Relaxed structures from a DFT study of the aqueous cleavage of the Si-C bond of Si(CH2SiH3)2F-CH2SiH3 (a cluster model of SiC or SiCO) by acid hydrolysis with H3O⁺; 3 further explicit waters

They can include metastable forms and fragments. Learned potentials proposed many of the starting structures.

The reactants' complex (3 C, 1 F, 24 H, 4 O and 4 Si atoms, charge +1, singlet), relaxed in B3LYP-D4 in a continuum of water:
36
pbc="F F F"
F -1.426 0.082 1.492
Si 0.088 -0.616 1.477
C 0.719 -0.392 -0.251
Si 2.404 -1.103 -0.653
C -0.184 -2.394 1.926
Si -1.237 -3.427 0.768
C 1.08 0.324 2.73
Si 1.078 2.195 2.596
O -2.341 1.507 -0.617
O -0.432 2.982 -1.363
O -2.131 -0.083 -2.566
O 0.15 1.219 -3.408
H -0.007 -0.838 -0.954
H 0.754 0.687 -0.476
H 3.454 -0.488 0.2
H 2.431 -2.572 -0.434
H 2.745 -0.836 -2.076
H -0.629 -2.434 2.937
H 0.809 -2.873 2
H -0.62 -3.495 -0.581
H -2.596 -2.843 0.625
H -1.38 -4.813 1.284
H 0.729 0.051 3.741
H 2.125 -0.026 2.652
H -0.272 2.741 2.888
H 2.041 2.794 3.556
H 1.461 2.63 1.226
H -2.087 1.017 0.2
H -2.335 0.818 -1.402
H -1.555 2.158 -0.844
H -0.09 2.422 -2.103
H 0.291 3.028 -0.716
H -1.329 0.302 -2.997
H -2.844 -0.012 -3.22
H 0.171 1.593 -4.303
H 0.966 0.696 -3.334

The products' complex (3 C, 1 F, 24 H, 4 O and 4 Si atoms, charge +1, singlet), relaxed in B3LYP-D4 in a continuum of water:
36
pbc="F F F"
F -1.191 -2.364 2.228
Si -0.737 -0.872 1.741
C 0.556 -0.284 2.92
Si 1.375 1.371 2.582
C -2.267 0.148 1.633
Si -3.65 -0.405 0.491
C 1.445 1.665 -1.895
Si -0.307 2.241 -1.599
O -0.092 -1.059 0.231
O 1.6 -1.806 -2.886
O 2.482 -1.522 -0.283
O -0.766 -1.713 -2.133
H 0.103 -0.242 3.927
H 1.352 -1.051 2.961
H 0.372 2.466 2.567
H 2.074 1.356 1.273
H 2.374 1.669 3.641
H -1.97 1.17 1.34
H -2.686 0.221 2.654
H -4.141 -1.754 0.872
H -4.789 0.546 0.571
H -3.188 -0.457 -0.919
H 1.615 1.472 -2.967
H 1.643 0.737 -1.34
H -0.572 2.444 -0.151
H -1.296 1.255 -2.11
H -0.566 3.533 -2.292
H 1.852 -1.036 -3.422
H 0.886 -1.23 0.125
H 0.223 -1.736 -2.541
H -0.63 -1.43 -1.155
H 2.885 -2.3 0.136
H 3.058 -0.775 -0.049
H 2.056 -1.686 -2.018
H 2.164 2.429 -1.561
H -1.268 -1.003 -2.574

An intermediate (3 C, 1 F, 24 H, 4 O and 4 Si atoms, charge +1, singlet), relaxed in B3LYP-D4 in a continuum of water:
36
pbc="F F F"
F -2.728 -1.367 -1.128
Si -1.309 -1.033 -0.428
C -1.428 0.54 0.5
Si -2.081 2.088 -0.345
C -0.682 -2.527 0.428
Si -1.419 -2.937 2.114
C -0.153 -0.746 -2.046
Si 1.273 -0.382 -3.351
O 2.01 -0.176 -0.048
O 1.523 0.156 2.593
O 1.818 2.545 -0.464
O 0.968 2.806 2.14
H -0.424 0.76 0.902
H -2.075 0.336 1.373
H -3.477 1.879 -0.803
H -2.046 3.225 0.604
H -1.238 2.416 -1.524
H -0.83 -3.39 -0.244
H 0.407 -2.403 0.565
H -2.9 -3.005 2.039
H -1.038 -1.888 3.093
H -0.896 -4.245 2.576
H -0.343 -1.777 -2.382
H 0.617 -0.532 -1.256
H 2.36 -1.331 -3.05
H 1.664 1.024 -3.147
H 0.664 -0.617 -4.674
H 2.839 -0.664 -0.167
H 1.846 -0.147 0.932
H -0.823 0.04 -2.426
H 0.71 -0.278 2.893
H 1.295 1.118 2.535
H 1.165 2.692 -1.165
H 1.932 1.567 -0.421
H 1.251 2.822 1.193
H 1.553 3.432 2.592
